Relaxed point defects in NaMgP (P4/nmm)

Each is one defect in a periodic cell, named by the atoms that it adds and removes. Nearby atoms may have rearranged, and its site needn't be the most stable one. Unless it was free, the lattice is the bulk crystal's, which may come from another functional.

Na in place of one P atom (Mg16Na17P15, charge +4), relaxed in r2SCAN:
48
Lattice="0 8.6043 -6.8974 8.6043 0 -6.8974 -8.6043 0 -6.8974" pbc="T T T"
Na -0.081 8.576 -18.28
Na -1.785 6.716 -17.666
Na 1.156 5.563 -16.414
P -1.093 3.328 -15.344
P -5.288 7.515 -15.337
P -0.956 7.648 -15.268
P 3.283 7.598 -15.205
Mg 1.056 3.451 -14.083
Mg 3.244 5.401 -13.848
Mg -1.062 5.459 -13.848
Mg -3.149 7.544 -13.848
Mg 1.134 7.561 -13.774
Mg -3.167 3.291 -13.735
Mg -5.321 5.439 -13.731
Mg 5.42 7.519 -13.741
P 1.087 5.301 -12.392
P 5.312 5.312 -12.383
P -3.166 5.444 -12.344
Na 3.365 3.366 -11.322
Na -1.014 7.59 -11.254
Na -5.28 3.329 -11.214
Na -1.252 3.548 -11.202
Na -5.065 7.357 -11.201
Na 3.115 7.422 -11.246
Na -3.043 1.132 -9.531
Na 5.109 1.07 -9.53
Na 1.071 5.117 -9.531
Na 5.049 5.07 -9.394
Na -3.132 5.48 -9.428
Na 1.274 1.268 -8.948
P -5.384 3.22 -8.393
P -1.084 7.518 -8.425
P -1.006 3.278 -8.314
P 3.246 3.247 -8.231
Mg 7.327 1.12 -7.354
Mg 1.114 7.331 -7.338
Mg -5.154 1.059 -7.183
Mg -3.202 3.242 -6.954
Mg -1.045 1.133 -6.881
Mg -1.087 5.412 -6.854
Mg 3.34 1.104 -6.757
Mg 1.102 3.339 -6.759
P -3.303 1.087 -5.495
P 1.117 1.119 -5.452
P 5.684 1.084 -5.443
P 1.074 5.682 -5.434
Na -1.187 3.101 -4.352
Na 1.209 1.202 -2.693

Na in place of one P atom (Mg16Na17P15, charge -2), relaxed in r2SCAN:
48
Lattice="0 8.6043 -6.8974 8.6043 0 -6.8974 -8.6043 0 -6.8974" pbc="T T T"
Na -1.284 7.324 -18.079
Na 1.039 5.511 -16.382
P -1.219 3.373 -15.438
P -5.227 7.383 -15.438
P 3.216 7.529 -15.22
P -1.044 7.559 -15.182
Mg 0.952 3.156 -13.877
Mg -3.199 3.225 -13.779
Mg -5.376 5.404 -13.779
Mg -1.079 5.372 -13.811
Mg 3.208 5.356 -13.814
Mg -3.23 7.525 -13.809
Mg 5.371 7.507 -13.827
Mg 1.094 7.526 -13.73
P 1.073 5.372 -12.38
P -3.223 5.38 -12.328
P 5.357 5.359 -12.343
Na 0.979 0.977 -11.767
Na 3.282 7.442 -11.309
Na -1.087 7.516 -11.261
Na -5.367 3.235 -11.24
Na -1.121 3.31 -11.219
Na 3.289 3.287 -11.203
Na -5.294 7.484 -11.22
Na -3.095 1.036 -9.482
Na 5.213 1.115 -9.492
Na 1.117 5.209 -9.492
Na 5.324 5.323 -9.441
Na -3.234 5.373 -9.435
Na 1.119 1.125 -9.042
P -5.379 3.224 -8.359
P -1.144 7.461 -8.414
P -1.073 3.215 -8.314
P 3.21 3.21 -8.228
Mg 7.562 1.155 -7.105
Mg 1.155 7.567 -7.112
Mg -5.444 0.953 -6.982
Mg -3.248 3.208 -6.914
Mg -1.097 5.375 -6.929
Mg -1.077 1.093 -6.829
Mg 3.252 1.051 -6.807
Mg 1.054 3.254 -6.803
P 5.44 1.035 -5.48
P -3.231 1.072 -5.48
P 1.038 5.45 -5.482
P 1.083 1.083 -5.409
Na -1.164 3.287 -4.413
Na 1.095 1.107 -2.576

Na in place of one P atom (Mg16Na17P15, charge -4), relaxed in r2SCAN:
48
Lattice="0 8.6043 -6.8974 8.6043 0 -6.8974 -8.6043 0 -6.8974" pbc="T T T"
Na -1.207 7.417 -18.108
Na 1.054 5.443 -16.385
P -1.161 3.302 -15.38
P -5.291 7.438 -15.389
P -1.069 7.542 -15.168
P 3.208 7.553 -15.24
Mg -0.999 1.029 -13.776
Mg -1.053 5.342 -13.806
Mg 3.223 5.374 -13.836
Mg -3.26 7.55 -13.802
Mg 1.092 7.545 -13.755
Mg 5.386 7.521 -13.823
Mg -7.582 7.611 -13.795
Mg 1.079 3.106 -13.746
P -3.237 5.369 -12.386
P 1.099 5.454 -12.382
P 5.368 5.369 -12.343
Na 1.016 0.999 -11.707
Na -5.382 3.229 -11.32
Na -1.076 7.523 -11.337
Na 3.253 7.487 -11.309
Na 3.268 3.244 -11.226
Na -1.139 3.263 -11.223
Na -5.312 7.479 -11.22
Na -3.177 1.049 -9.478
Na 5.338 1.068 -9.481
Na 1.066 5.312 -9.498
Na -3.232 5.375 -9.484
Na 5.333 5.325 -9.433
Na 1.103 1.102 -9.087
P -5.282 3.336 -8.489
P -1.213 7.388 -8.528
P -1.064 3.198 -8.346
P 3.221 3.211 -8.293
Mg -5.491 1.07 -6.856
Mg -1.073 1.091 -6.85
Mg 3.223 1.062 -6.854
Mg -3.245 3.222 -6.935
Mg 1.058 3.218 -6.866
Mg 5.406 3.194 -6.904
Mg -1.091 5.377 -6.937
Mg 3.194 5.408 -6.914
P -3.159 1.097 -5.468
P 5.292 1.061 -5.467
P 1.05 5.299 -5.491
P 1.077 1.084 -5.428
Na -1.118 3.253 -4.412
Na 1.088 1.103 -2.493

Na in place of one P atom (Mg16Na17P15, charge +1, atomic moments summing to 0.2 μB), relaxed in r2SCAN:
48
Lattice="0 8.6043 -6.8974 8.6043 0 -6.8974 -8.6043 0 -6.8974" pbc="T T T"
Na -1.43 7.168 -18.013
Na 1.083 5.503 -16.38
P -1.119 3.299 -15.347
P -5.309 7.491 -15.34
P -1.026 7.576 -15.227
P 3.228 7.552 -15.167
Mg 1.051 3.205 -13.951
Mg -3.18 3.241 -13.783
Mg -5.366 5.426 -13.781
Mg -1.068 5.395 -13.843
Mg 3.215 5.356 -13.805
Mg -3.208 7.539 -13.841
Mg 5.388 7.501 -13.799
Mg 1.089 7.518 -13.737
P 1.061 5.294 -12.381
P -3.208 5.399 -12.35
P 5.345 5.343 -12.329
Na 0.707 0.725 -11.677
Na 3.219 7.442 -11.256
Na -1.103 7.51 -11.278
Na -5.313 3.292 -11.24
Na 3.278 3.275 -11.231
Na -1.21 3.462 -11.187
Na -5.155 7.402 -11.183
Na -3.103 1.082 -9.482
Na 5.184 1.075 -9.507
Na 1.076 5.186 -9.505
Na 5.254 5.254 -9.409
Na -3.225 5.386 -9.428
Na 1.209 1.197 -8.944
P -1.181 7.422 -8.486
P -5.354 3.248 -8.404
P -1.045 3.225 -8.277
P 3.238 3.238 -8.242
Mg 7.495 1.05 -7.263
Mg 1.047 7.498 -7.255
Mg -5.398 1.054 -7.041
Mg -3.243 3.214 -6.911
Mg -1.102 5.385 -6.905
Mg -1.082 1.088 -6.844
Mg 3.31 1.085 -6.778
Mg 1.086 3.307 -6.78
P -3.301 1.065 -5.486
P 5.592 1.059 -5.474
P 1.055 5.589 -5.473
P 1.1 1.098 -5.435
Na -1.163 3.218 -4.36
Na 1.161 1.153 -2.642

Na in place of one P atom (Mg16Na17P15, charge -1, atomic moments summing to 0.2 μB), relaxed in r2SCAN:
48
Lattice="0 8.6043 -6.8974 8.6043 0 -6.8974 -8.6043 0 -6.8974" pbc="T T T"
Na -1.317 7.29 -18.093
Na 1.041 5.475 -16.382
P -1.2 3.346 -15.425
P -5.255 7.404 -15.424
P 3.22 7.527 -15.234
P -1.043 7.561 -15.208
Mg 0.944 3.192 -13.872
Mg -3.21 3.229 -13.795
Mg -5.374 5.394 -13.795
Mg -1.082 5.374 -13.824
Mg 3.198 5.358 -13.824
Mg -3.228 7.523 -13.821
Mg 5.375 7.527 -13.826
Mg 1.092 7.518 -13.734
P 1.068 5.362 -12.372
P 5.359 5.36 -12.387
P -3.223 5.381 -12.337
Na 0.979 0.978 -11.735
Na 3.263 7.454 -11.304
Na -5.367 3.235 -11.233
Na 3.339 3.334 -11.229
Na -1.181 3.352 -11.233
Na -5.253 7.426 -11.232
Na -1.078 7.526 -11.244
Na -3.134 1.038 -9.482
Na 5.243 1.1 -9.493
Na 1.105 5.236 -9.493
Na 5.326 5.326 -9.455
Na -3.226 5.381 -9.43
Na 1.119 1.12 -8.985
P -5.401 3.202 -8.35
P -1.096 7.509 -8.384
P -1.075 3.22 -8.336
P 3.209 3.208 -8.268
Mg 7.528 1.172 -7.055
Mg 1.172 7.531 -7.06
Mg -5.41 0.946 -6.973
Mg -3.245 3.198 -6.927
Mg -1.078 5.377 -6.93
Mg -1.085 1.092 -6.835
Mg 3.251 1.055 -6.812
Mg 1.057 3.252 -6.811
P 5.424 1.049 -5.465
P -3.24 1.07 -5.474
P 1.05 5.429 -5.468
P 1.079 1.078 -5.421
Na -1.153 3.266 -4.407
Na 1.095 1.106 -2.576

Na in place of one P atom (Mg16Na17P15, charge -3, atomic moments summing to 0.2 μB), relaxed in r2SCAN:
48
Lattice="0 8.6043 -6.8974 8.6043 0 -6.8974 -8.6043 0 -6.8974" pbc="T T T"
Na -1.243 7.372 -18.098
Na 1.042 5.459 -16.378
P -1.18 3.325 -15.407
P -5.271 7.419 -15.41
P -1.059 7.548 -15.177
P 3.21 7.542 -15.233
Mg 1.025 3.124 -13.798
Mg -3.193 3.211 -13.793
Mg -5.392 5.409 -13.794
Mg -1.066 5.354 -13.813
Mg 3.213 5.362 -13.825
Mg -3.249 7.538 -13.811
Mg 5.371 7.512 -13.829
Mg 1.092 7.534 -13.745
P -3.226 5.378 -12.354
P 1.081 5.416 -12.38
P 5.362 5.366 -12.343
Na 1.001 0.979 -11.724
Na -5.365 3.231 -11.289
Na -1.081 7.522 -11.304
Na 3.265 7.463 -11.309
Na -1.139 3.288 -11.222
Na 3.269 3.261 -11.223
Na -5.3 7.471 -11.222
Na -3.153 1.039 -9.479
Na 5.288 1.087 -9.494
Na 1.085 5.278 -9.495
Na -3.233 5.373 -9.452
Na 5.322 5.317 -9.434
Na 1.113 1.119 -9.054
P -1.179 7.432 -8.466
P -5.326 3.278 -8.433
P -1.067 3.209 -8.331
P 3.217 3.216 -8.262
Mg 7.599 1.087 -6.984
Mg 1.088 7.599 -6.997
Mg -5.478 1.024 -6.911
Mg -3.246 3.217 -6.926
Mg -1.094 5.376 -6.931
Mg -1.074 1.093 -6.844
Mg 3.236 1.057 -6.833
Mg 1.057 3.239 -6.832
P 5.363 1.045 -5.482
P -3.195 1.084 -5.483
P 1.047 5.37 -5.485
P 1.08 1.083 -5.417
Na -1.143 3.269 -4.412
Na 1.109 1.118 -2.536

Mg in place of one P atom (Mg17Na16P15, charge +5), relaxed in r2SCAN:
48
Lattice="0 8.6043 -6.8974 8.6043 0 -6.8974 -8.6043 0 -6.8974" pbc="T T T"
Mg -0.698 7.914 -19.422
Na -1.929 6.616 -17.19
Na 1.088 5.741 -16.408
P -1.105 3.557 -15.383
P -5.053 7.504 -15.38
P 3.251 7.611 -15.175
P -0.912 7.693 -15.04
Mg 1.051 3.543 -14.095
Mg 3.26 5.424 -13.802
Mg 5.354 7.537 -13.808
Mg -3.139 3.358 -13.706
Mg -5.251 5.468 -13.705
Mg -1.045 5.52 -13.702
Mg -3.087 7.562 -13.702
Mg 1.161 7.592 -13.643
P -2.701 1.051 -12.395
P 5.401 5.405 -12.372
P -7.562 5.906 -12.389
P 1.133 5.303 -12.312
P -3.178 5.429 -12.226
Na 3.287 3.292 -11.448
Na -5.246 3.369 -11.152
Na -1.213 3.457 -11.179
Na -5.148 7.392 -11.178
Na 3.129 7.404 -11.212
Na -0.973 7.641 -11.146
Na 4.862 1.105 -9.552
Na 1.097 4.871 -9.552
Na -2.863 1.077 -9.513
Na 4.897 4.902 -9.499
Na -3.168 5.429 -9.392
Na 1.068 1.068 -9.155
P -5.362 3.243 -8.329
P -0.995 3.253 -8.277
P -1.009 7.594 -8.32
P 3.238 3.241 -8.155
Mg 7.292 1.312 -7.623
Mg 1.309 7.292 -7.615
Mg -5.063 1.054 -7.193
Mg -3.181 3.262 -6.902
Mg -1.07 5.354 -6.908
Mg 3.301 1.117 -6.754
Mg 1.114 3.304 -6.754
Mg -1.014 1.162 -6.749
P -3.303 1.135 -5.413
P 1.175 1.178 -5.341
Na -1.189 3.115 -4.31
Na 1.375 1.349 -2.669

Mg in place of one P atom (Mg17Na16P15, charge -1), relaxed in r2SCAN:
48
Lattice="0 8.6043 -6.8974 8.6043 0 -6.8974 -8.6043 0 -6.8974" pbc="T T T"
Na -1.186 7.433 -18.091
Na 1.043 5.519 -16.386
P -1.224 3.349 -15.411
P -5.247 7.383 -15.412
P -1.068 7.532 -15.169
P 3.223 7.512 -15.189
Mg 0.957 3.207 -13.966
Mg -1.102 5.363 -13.79
Mg 3.214 5.352 -13.799
Mg -3.235 7.503 -13.789
Mg 5.384 7.528 -13.8
Mg 1.075 7.502 -13.725
P 1.068 5.319 -12.372
P -3.236 5.367 -12.309
P 5.37 5.372 -12.343
Mg 1.072 1.069 -11.983
Na 3.277 7.478 -11.302
Na -5.376 3.225 -11.237
Na -1.119 3.237 -11.202
Na 3.343 3.335 -11.182
Na -5.354 7.491 -11.203
Na -1.104 7.507 -11.231
Na -3.098 1.043 -9.482
Na 5.231 1.1 -9.483
Na 1.108 5.219 -9.484
Na -3.245 5.361 -9.419
Na 5.381 5.38 -9.45
Na 1.056 1.055 -9.108
P -5.369 3.232 -8.37
P -1.087 7.522 -8.358
P -1.088 3.225 -8.29
P 3.196 3.199 -8.275
Mg -5.389 0.958 -7.058
Mg 1.189 7.53 -7.056
Mg 7.521 1.187 -7.04
Mg -3.247 3.215 -6.901
Mg 5.362 3.234 -6.895
Mg -1.078 5.39 -6.903
Mg 3.235 5.367 -6.896
Mg -1.097 1.075 -6.83
Mg 3.224 1.055 -6.835
Mg 1.056 3.23 -6.832
P -3.27 1.07 -5.474
P 5.391 1.066 -5.474
P 1.066 5.411 -5.476
P 1.063 1.064 -5.409
Na -1.135 3.272 -4.404
Na 1.054 1.059 -2.566

Mg in place of one P atom (Mg17Na16P15, charge -3), relaxed in r2SCAN:
48
Lattice="0 8.6043 -6.8974 8.6043 0 -6.8974 -8.6043 0 -6.8974" pbc="T T T"
Na -1.073 7.514 -18.108
Na 1.086 5.422 -16.383
P -1.145 3.294 -15.358
P -5.306 7.456 -15.361
P -1.077 7.528 -15.196
P 3.222 7.538 -15.227
Mg -1.015 1.061 -13.794
Mg 1.088 3.169 -13.792
Mg -1.061 5.359 -13.813
Mg 3.229 5.375 -13.822
Mg -3.244 7.542 -13.812
Mg 1.083 7.538 -13.778
Mg 5.384 7.528 -13.82
Mg -7.54 7.587 -13.798
P -3.225 5.378 -12.373
P 5.379 5.379 -12.351
P 1.087 5.454 -12.382
Mg 1.077 1.074 -11.97
Na -5.377 3.226 -11.314
Na -1.077 7.524 -11.314
Na 3.239 7.506 -11.299
Na -1.09 3.214 -11.215
Na 3.226 3.235 -11.21
Na -5.361 7.541 -11.218
Na -3.185 1.072 -9.483
Na 5.339 1.078 -9.482
Na 1.07 5.334 -9.484
Na -3.227 5.377 -9.484
Na 5.377 5.376 -9.456
Na 1.078 1.082 -9.172
P -5.284 3.32 -8.475
P -1.168 7.434 -8.476
P -1.068 3.217 -8.328
P 3.231 3.227 -8.298
Mg -5.438 1.088 -6.902
Mg -1.069 1.081 -6.874
Mg 3.221 1.069 -6.875
Mg -3.232 3.228 -6.922
Mg 1.071 3.217 -6.877
Mg 5.398 3.213 -6.912
Mg -1.077 5.381 -6.925
Mg 3.215 5.395 -6.913
P -3.156 1.086 -5.479
P 5.307 1.064 -5.48
P 1.066 5.304 -5.485
P 1.075 1.075 -5.432
Na -1.088 3.254 -4.4
Na 1.058 1.079 -2.496

Mg in place of one P atom (Mg17Na16P15, charge -2, atomic moments summing to 0.2 μB), relaxed in r2SCAN:
48
Lattice="0 8.6043 -6.8974 8.6043 0 -6.8974 -8.6043 0 -6.8974" pbc="T T T"
Na -1.119 7.479 -18.105
Na 1.068 5.454 -16.389
P -1.174 3.325 -15.388
P -5.275 7.426 -15.389
P -1.067 7.536 -15.192
P 3.228 7.53 -15.213
Mg 1.023 3.188 -13.871
Mg -1.077 5.368 -13.809
Mg 3.224 5.369 -13.814
Mg -3.234 7.527 -13.808
Mg 1.083 7.525 -13.759
Mg 5.388 7.531 -13.813
P 1.079 5.398 -12.381
P 5.377 5.378 -12.35
P -3.226 5.377 -12.344
Mg 1.076 1.075 -11.974
Na -5.368 3.231 -11.275
Na -1.082 7.516 -11.277
Na 3.26 7.49 -11.306
Na -1.103 3.23 -11.211
Na 3.27 3.273 -11.207
Na -5.349 7.528 -11.212
Na -3.154 1.052 -9.487
Na 5.311 1.096 -9.487
Na 1.09 5.302 -9.491
Na 5.377 5.377 -9.46
Na -3.228 5.378 -9.447
Na 1.075 1.076 -9.141
P -5.332 3.272 -8.417
P -1.121 7.483 -8.418
P -1.074 3.226 -8.313
P 3.22 3.22 -8.295
Mg -5.416 1.023 -6.978
Mg 7.567 1.127 -6.973
Mg 1.129 7.568 -6.977
Mg -1.079 1.082 -6.859
Mg 3.23 1.069 -6.861
Mg -3.237 3.224 -6.916
Mg 1.07 3.23 -6.86
Mg 5.387 3.228 -6.91
Mg -1.073 5.388 -6.917
Mg 3.229 5.386 -6.91
P -3.207 1.081 -5.482
P 5.355 1.07 -5.482
P 1.072 5.359 -5.484
P 1.075 1.075 -5.426
Na -1.109 3.269 -4.408
Na 1.07 1.079 -2.537

One interstitial Na atom (Mg38Na39P38, charge +1), relaxed in r2SCAN:
115
Lattice="-8.6043 8.6043 -6.8974 0 -12.9065 -6.8974 -4.3022 -4.3022 13.7947" pbc="T T T"
Na -8.153 -3.227 -9.492
Na -7.623 1.159 -9.439
P -5.378 -5.384 -8.393
P -9.721 -5.378 -8.336
Mg -1.074 -11.829 -6.864
Mg -3.226 -9.677 -6.893
Mg -5.372 -7.523 -6.923
Mg -7.536 -5.368 -6.931
Mg -3.219 -5.363 -6.935
Mg -5.378 -3.23 -6.944
Mg -7.542 -1.092 -6.942
Mg -7.535 3.2 -6.91
Mg -9.719 -3.228 -6.839
P -7.511 -7.509 -5.462
P -3.226 -7.509 -5.467
P -7.523 -3.227 -5.476
P -3.232 -3.228 -5.471
P -7.527 1.05 -5.482
P -7.535 5.329 -5.456
Na -1.171 -9.585 -4.363
Na -5.381 -5.378 -4.353
Na -9.664 -1.06 -4.351
Na -5.372 -1.078 -4.367
Na -9.699 3.204 -4.352
Na -5.378 3.159 -4.362
Na -5.387 -9.665 -4.338
Na -9.668 -5.392 -4.321
Na -3.269 -7.511 -2.552
Na -7.501 -3.23 -2.573
Na -3.233 -3.217 -2.567
Na -7.52 1.081 -2.576
Na -3.286 -11.831 -2.538
Na -11.819 -7.527 -2.524
Na -7.527 -7.526 -2.543
Na -3.216 1.068 -2.547
Na -7.621 5.285 -2.534
P -1.089 -5.386 -1.456
P -5.366 -1.066 -1.461
P -9.667 -1.045 -1.466
P -5.366 3.233 -1.463
P -9.683 -9.672 -1.416
P -5.41 -9.678 -1.422
P -1.127 -9.683 -1.445
P -9.679 -5.385 -1.418
P -5.395 -5.384 -1.434
P -1.062 -1.067 -1.422
P -9.672 3.245 -1.448
Mg -9.665 -3.189 -0.057
Mg -3.247 -13.986 0.021
Mg -5.398 -11.846 0
Mg -7.549 -9.689 0.046
Mg -3.258 -9.677 0.009
Mg -5.39 -7.526 0.026
Mg -1.094 -7.535 0.003
Mg -11.817 -5.37 0.046
Mg -7.536 -5.366 0.036
Mg -3.235 -5.379 -0.009
Mg -5.375 -3.213 -0.019
Mg -1.08 -3.238 -0.013
Mg -3.227 -1.068 -0.004
Mg -11.805 -1.05 0
Mg -7.515 -1.046 -0.016
Mg -9.657 1.099 -0.001
Mg -5.369 1.087 -0.007
Mg -7.516 3.238 0.003
Mg -9.68 5.385 0.022
Mg -9.679 -7.529 0.054
P -11.82 -3.187 1.446
P -7.518 -3.184 1.439
P -3.228 -3.227 1.445
P -7.513 1.094 1.446
P -7.542 -11.878 1.451
P -3.256 -11.831 1.469
P -11.836 -7.531 1.502
P -7.525 -7.525 1.503
P -3.234 -7.525 1.457
P -11.801 1.087 1.465
P -3.228 1.082 1.461
Na -5.311 -9.769 2.54
Na -5.284 -5.282 2.531
Na -1.171 -1.174 2.536
Na -5.372 -1.053 2.541
Na -9.671 -1.013 2.536
Na -5.368 -14.014 2.569
Na -9.695 -10.307 2.597
Na -9.671 -4.761 2.596
Na -9.661 3.234 2.576
Na -9.682 -7.536 3.455
Na -6.908 -7.514 4.304
Na -11.846 1.089 4.344
Na -7.511 1.086 4.335
Na -7.446 -11.926 4.366
Na -3.216 -11.859 4.355
Na -3.174 -7.523 4.353
Na -7.428 -3.151 4.354
Na -3.23 -3.221 4.362
P -9.679 -5.383 5.396
P -9.683 -1.102 5.421
P -5.36 -13.983 5.479
P -5.341 -9.672 5.454
P -5.337 -5.373 5.457
P -5.384 -1.084 5.451
Mg -9.684 1.035 6.837
Mg -5.364 -11.817 6.9
Mg -7.52 -5.393 6.862
Mg -3.203 -5.368 6.918
Mg -9.682 -3.248 6.864
Mg -5.37 -3.234 6.916
Mg -7.534 -1.104 6.894
Mg -11.825 3.216 6.939
Mg -5.341 -7.52 6.957
P -7.538 -3.256 8.329
P -3.225 -3.223 8.368
Na -5.399 -9.667 9.452
Na -5.379 -5.358 9.475

P in place of one Mg atom (Mg37Na38P39, charge +3), relaxed in r2SCAN:
114
Lattice="-8.6043 8.6043 -6.8974 0 -12.9065 -6.8974 -4.3022 -4.3022 13.7947" pbc="T T T"
Na -7.469 -3.227 -9.433
Na -7.571 1.072 -9.433
P -9.674 -5.38 -8.346
P -5.381 -5.362 -8.339
Mg -1.069 -11.832 -6.994
Mg -3.21 -9.672 -6.901
Mg -5.38 -7.528 -6.902
Mg -7.531 -5.379 -6.895
Mg -3.238 -5.36 -6.904
Mg -9.678 -3.23 -6.895
Mg -5.384 -3.21 -6.881
Mg -7.543 -1.064 -6.887
Mg -7.554 3.24 -6.885
P -7.53 -7.542 -5.458
P -3.229 -7.519 -5.453
P -3.225 -3.214 -5.452
P -7.557 1.097 -5.453
P -7.537 -3.225 -5.446
P -7.549 5.406 -5.432
Na -5.376 -9.672 -4.365
Na -9.675 -5.453 -4.358
Na -5.382 -5.354 -4.377
Na -1.158 -5.38 -4.359
Na -5.34 -1.027 -4.366
Na -1.266 -9.51 -4.295
Na -9.67 -1.11 -4.341
Na -9.697 3.202 -4.328
Na -5.381 3.18 -4.309
Na -11.942 -7.535 -2.604
Na -7.405 -7.522 -2.608
Na -3.242 -7.484 -2.563
Na -3.24 -3.218 -2.578
Na -7.361 -3.042 -2.611
Na -7.526 1.083 -2.556
Na -3.275 1.087 -2.58
Na -3.178 -11.856 -2.546
Na -7.538 5.362 -2.531
P -5.405 -9.693 -1.461
P -5.407 -5.365 -1.464
P -1.047 -1.093 -1.465
P -1.094 -9.675 -1.439
P -1.111 -5.385 -1.444
P -9.667 -1.189 -1.438
P -5.353 -1.071 -1.445
P -9.671 3.183 -1.449
P -5.353 3.215 -1.433
P -9.684 -9.331 -1.297
P -9.678 -5.72 -1.29
Mg -5.386 -7.531 -0.092
Mg -3.215 -13.996 0.001
Mg -5.355 -11.858 0.001
Mg -7.482 -9.737 -0.009
Mg -3.24 -9.694 -0.003
P -9.679 -7.529 -0.001
Mg -1.108 -7.532 0.005
Mg -3.252 -5.376 0.002
Mg -11.883 -5.326 0.011
Mg -7.475 -5.324 0.003
Mg -5.353 -3.208 -0.005
Mg -1.099 -3.249 0
Mg -7.505 -1.089 0.014
Mg -3.201 -1.077 -0.01
Mg -9.665 1.047 0.007
Mg -5.345 1.072 0.007
Mg -7.518 3.208 -0.001
Mg -9.67 5.359 -0.019
Mg -9.672 -3.224 0.106
P -11.48 -7.531 1.3
P -7.873 -7.528 1.295
P -3.342 -7.532 1.448
P -11.817 1.055 1.441
P -7.498 1.055 1.448
P -3.11 1.071 1.449
P -7.519 -11.8 1.46
P -3.225 -11.845 1.457
P -11.845 -3.251 1.463
P -7.501 -3.257 1.469
P -3.225 -3.226 1.461
Na -5.368 -14 2.54
Na -9.675 3.293 2.541
Na -9.684 -9.791 2.602
Na -5.253 -9.809 2.572
Na -9.685 -5.252 2.603
Na -5.203 -5.211 2.611
Na -1.237 -1.244 2.609
Na -5.311 -1.119 2.555
Na -9.682 -1.022 2.571
Na -3.351 -11.71 4.329
Na -12.02 0.888 4.284
Na -7.341 0.889 4.291
Na -7.549 -11.817 4.355
Na -7.59 -7.511 4.362
Na -3.247 -7.521 4.352
Na -7.497 -3.239 4.368
Na -3.213 -3.246 4.4
P -5.345 -13.971 5.437
P -5.383 -9.675 5.44
P -5.371 -1.083 5.449
P -5.382 -5.382 5.452
P -9.696 -5.349 5.456
P -9.695 -0.964 5.455
Mg -5.399 -11.807 6.892
Mg -3.233 -9.692 6.902
Mg -5.38 -7.528 6.895
Mg -7.536 -5.366 6.893
Mg -3.219 -5.398 6.895
Mg -9.696 -3.195 6.893
Mg -5.377 -3.233 6.902
Mg -7.527 -1.062 6.901
Mg -11.884 3.172 6.898
Mg -9.687 1.073 6.995
P -7.544 -3.205 8.332
P -3.216 -3.243 8.334
Na -5.392 -5.394 9.422

One Na vacancy (Mg38Na37P38, charge -1), relaxed in r2SCAN:
113
Lattice="-8.6043 8.6043 -6.8974 0 -12.9065 -6.8974 -4.3022 -4.3022 13.7947" pbc="T T T"
Na -7.53 1.112 -9.429
P -9.742 -5.429 -8.321
P -5.328 -5.429 -8.328
Mg -7.531 -5.349 -6.988
Mg -9.66 -3.22 -6.991
Mg -5.405 -3.222 -6.99
Mg -7.534 -1.089 -6.986
Mg -1.081 -11.825 -6.936
Mg -3.219 -9.676 -6.858
Mg -5.37 -7.531 -6.875
Mg -3.228 -5.388 -6.873
Mg -7.536 3.241 -6.868
P -7.533 -7.516 -5.454
P -7.532 -3.219 -5.491
P -3.24 -3.224 -5.451
P -3.226 -7.532 -5.418
P -7.534 1.076 -5.443
P -7.536 5.407 -5.432
Na -5.401 -5.357 -4.371
Na -9.649 -5.342 -4.382
Na -9.656 -1.105 -4.377
Na -5.41 -1.1 -4.375
Na -5.382 -9.671 -4.324
Na -1.089 -5.38 -4.329
Na -9.692 3.238 -4.328
Na -5.372 3.243 -4.323
Na -0.865 -9.891 -4.231
Na -3.194 -7.562 -2.55
Na -11.833 -7.524 -2.552
Na -7.522 -7.52 -2.558
Na -7.533 -3.227 -2.569
Na -3.234 -3.213 -2.552
Na -7.525 1.069 -2.552
Na -3.258 -11.823 -2.538
Na -3.244 1.082 -2.541
Na -7.534 5.373 -2.538
P -9.672 -9.691 -1.461
P -9.668 -5.353 -1.473
P -5.392 -5.377 -1.451
P -5.375 -1.069 -1.451
P -1.101 -1.085 -1.456
P -5.397 -9.673 -1.426
P -1.14 -9.613 -1.418
P -1.081 -5.359 -1.424
P -9.679 -1.079 -1.444
P -9.681 3.215 -1.431
P -5.377 3.215 -1.425
Mg -3.237 -13.989 0.025
Mg -5.379 -11.828 0.015
Mg -7.545 -9.676 0.031
Mg -3.242 -9.662 0.028
Mg -9.686 -7.52 -0.046
Mg -5.397 -7.518 0.011
Mg -1.092 -7.513 0.031
Mg -11.835 -5.372 -0.044
Mg -7.542 -5.365 0.024
Mg -3.243 -5.371 0.004
Mg -9.673 -3.232 0.025
Mg -5.382 -3.224 -0.005
Mg -1.089 -3.211 0.034
Mg -11.829 -1.087 0.014
Mg -7.524 -1.076 0
Mg -3.226 -1.08 0.03
Mg -9.677 1.068 0.008
Mg -5.372 1.072 0.015
Mg -7.528 3.228 0.017
Mg -9.692 5.373 0.024
P -3.217 -11.828 1.443
P -11.835 -7.521 1.357
P -7.524 -11.83 1.46
P -7.557 -7.518 1.458
P -3.257 -7.506 1.477
P -11.823 -3.243 1.461
P -7.517 -3.21 1.451
P -3.248 -3.234 1.455
P -11.824 1.065 1.463
P -7.525 1.068 1.462
P -3.215 1.07 1.463
Na -5.392 -13.978 2.559
Na -5.39 -9.688 2.571
Na -9.874 -9.48 2.644
Na -5.385 -5.363 2.571
Na -9.674 -1.077 2.573
Na -5.384 -1.091 2.564
Na -9.68 3.221 2.556
Na -9.894 -5.586 2.656
Na -0.884 -0.87 2.652
Na -3.236 -11.826 4.334
Na -7.574 -3.262 4.343
Na -3.187 -3.179 4.348
Na -7.566 -11.796 4.352
Na -7.51 -7.528 4.359
Na -3.23 -7.541 4.357
Na -11.836 1.065 4.357
Na -7.537 1.083 4.366
P -5.401 -13.962 5.437
P -5.369 -9.685 5.473
P -5.374 -5.378 5.467
P -9.63 -5.311 5.475
P -9.691 -1.054 5.475
P -5.39 -1.074 5.458
Mg -5.383 -11.843 6.934
Mg -5.381 -7.532 6.916
Mg -7.529 -5.364 6.926
Mg -3.231 -5.383 6.909
Mg -9.676 -3.211 6.926
Mg -5.382 -3.224 6.906
Mg -7.531 -1.066 6.909
Mg -9.682 1.094 6.933
Mg -11.838 3.235 6.859
P -7.519 -3.205 8.374
P -3.243 -3.244 8.373
Na -5.384 -5.373 9.46
